Relaxed surfaces of Ba2YAs3 (C2/m)

Miller indices refer to the conventional cell with roughly a = 7.8 Å, b = 13.4 Å, c = 8.0 Å, beta = 109.1°. A slab's termination, or an adsorbate's site, needn't be the most stable one. Unless it was free, the lattice is the bulk crystal's, which may come from another functional.

A (021) slab (18 As, 12 Ba and 6 Y atoms), relaxed in r2SCAN with the first 14 atoms held:
36
Lattice="7.7676 0 0 1.2657 10.0524 0 0 0 30.0944" pbc="T T F"
Ba 1.309 1.82 12.185
As 1.165 9.037 12.905
Ba 7.768 6.042 13.066
As 6.253 2.999 13.26
Y 5.193 0.281 13.873
As 5.048 7.765 14.3
Ba 3.884 4.564 14.687
As 2.719 1.363 15.074
Y 2.575 8.848 15.501
As 1.515 6.129 16.114
Ba 7.768 3.086 16.308
As 6.603 0.091 16.469
Ba 6.459 7.308 17.19
As 5.048 4.473 17.91
Ba 2.398 0.459 8.098
As 2.515 7.126 8.263
As 7.641 2.127 9.005
As 3.949 5.328 9.04
Y 0.803 4.751 9.086
Ba 7.813 9.084 9.824
As 6.216 6.025 9.922
Y 5.319 3.07 10.655
As 3.998 0.571 10.77
As 2.729 4.648 11.204
Ba 3.816 7.778 11.424
Ba 3.979 1.35 18.138
Y 2.136 5.66 18.715
As 4.005 8.199 19.141
As 1.354 2.892 19.313
Ba 1.29 9.955 19.619
As 4.612 5.932 19.895
Y 6.797 4.044 20.257
As 8.2 6.565 20.79
As 5.437 1.699 21.32
Ba 5.895 8.56 21.706
Ba 2.958 3.687 21.836

A (110) slab (24 As, 16 Ba and 8 Y atoms), relaxed in r2SCAN with the first 14 atoms held:
48
Lattice="7.8755 0 0 2.5822 15.4009 0 0 0 28.688" pbc="T T F"
Y 6.52 5.494 12.687
Y 7.811 13.195 12.687
As 7.673 2.757 12.946
As 8.964 10.457 12.946
Ba 2.582 7.513 13.779
Ba 3.873 15.214 13.779
As 4.18 4.778 14.344
As 5.471 12.479 14.344
Ba 5.229 1.742 14.823
Ba 6.52 9.443 14.823
As 7.569 6.407 15.301
As 8.86 14.107 15.301
Ba 1.291 3.672 15.866
Ba 2.582 11.372 15.866
Ba 9.187 12.547 8.362
As 8.592 7.34 8.627
As 1.893 9.389 8.562
As 7.558 0.267 8.77
Ba 8.022 4.015 8.778
Ba 4.15 7.039 9.356
Ba 5.366 14.789 9.439
As 5.246 4.087 9.945
As 6.679 11.953 10.058
As 8.918 6.401 10.844
Y 7.737 9.347 10.776
Y 6.221 1.512 10.948
As 2.42 14.24 10.853
Ba 3.973 11.147 11.585
Ba 2.754 3.526 11.825
As 5.445 8.155 11.974
As 3.958 0.44 12.11
As 3.895 8.407 16.508
Y 6.597 13.432 16.613
As 2.657 0.647 16.858
Y 5.195 5.756 16.927
As 6.53 2.868 17.807
As 7.498 10.895 17.949
Ba 9.005 7.678 18.047
Ba 10.279 15.103 18.16
Y 4.006 2.419 18.672
As 2.765 4.842 18.69
Y 5.048 9.367 18.711
As 5.917 15.092 19.041
As 3.479 11.897 19.197
As 6.138 6.988 19.506
As 9.287 10.722 19.702
Ba 7.833 4.423 20.15
Ba 6.395 12.452 20.523
